Computed properties of BaRu2BGe2 (P4/mmm)

BaRu2BGe2 was modelled from SrRu2BGe2 (P4/mmm; itself a constructed crystal) by replacing Sr by Ba.

How was it computed?
Structure relaxed by PBEsol in a DFT program. Relaxed separately: the machine-learned potential PET-OMAD-S.

Computing times, on virtual CPUs of a shared Intel Xeon server
Method | k-points | One run
PBEsol | 9×9×7 | 58 s on 1 CPU
r2SCAN | 9×9×7 | 98 s on 1 CPU
HSE06 | 7×7×6 | 1.9 min on 4 CPUs
HISS | 7×7×6 | 1.9 min on 4 CPUs
PET-OMAD-S | n/a | under 1 s on 1 CPU
PBEsol+DMFT (w2dynamics) | 10×10×6 | not given
One run is the wall time to compute the 6-atom cell from scratch, at fixed geometry with those k-points, plus any analysis of its bands, orbitals and charges, which differs between methods. DMFT's k-points and times are for primitive cells, which can have fewer atoms, and one run covers its bands and all the iterations of its loop.

The plasma energy is the unscreened one, from the bands' slopes on the Fermi surface, which was sampled on a fine grid of its own, and not on the k-mesh. It is not the plasmon's energy, which is shifted by transitions between bands. Among metals that have been measured, Drude fits to optical data mostly come within 10% of such values for simple and noble metals. They are up to about 40% lower for transition metals and their compounds, and lower still for strongly correlated ones. The mean over directions is a root mean square. The product ρλ of resistivity and mean free path follows from the Fermi surface alone, which was sampled on a fine grid of its own, and not on the k-mesh. It assumes one mean free path λ for all electrons, and gives neither ρ nor λ by itself. The smaller it is, the less resistivity a thin film's or wire's surfaces add. As a guide to real films it is rough: among metals that have been measured, fits to resistivity against thickness match it for some, and are larger for most, at times tenfold. The mean over directions is a harmonic one.

Where are the atoms?
The crystal is tetragonal (P4/mmm). Its primitive cell in POSCAR format:
BaRu2BGe2
1.0
4.157 0 0
0 4.157 0
0 0 6.1619
B Ge Ba Ru
1 2 1 2
Direct
0 0 0.5
0.5 0.5 0.2594
0.5 0.5 0.7406
0 0 0
0 0.5 0.5
0.5 0 0.5

What is known of its stability?
At 0 K, PBEsol finds it unstable, with imaginary vibration at the zone centre (down to 96i cm⁻¹).

What does the calculation predict?
Property | PBEsol | PET-OMAD-S
Formation energy (eV/atom) | −0.428 | −0.437
Volume per atom (Å³) | 17.75 | 17.60
Drude plasma energy (mean over directions), in eV | 3.41 | n/a
Resistivity times mean free path, ρλ (mean over directions), in 10⁻¹⁶ Ω m² | 21.5 | n/a

It has no band gap in PBEsol, and the states at the Fermi level are mainly Ge p and Ru d. It has none in HSE06 or HISS either. Dynamical mean-field theory (PBEsol+DMFT in w2dynamics; U = 4.7 eV and J = 0.62 eV on Ru d) describes the paramagnet at 600 K. Such results depend on U and J. The paramagnet is a Fermi liquid. It has a mass enhancement of 1.1 and no large unscreened d moment.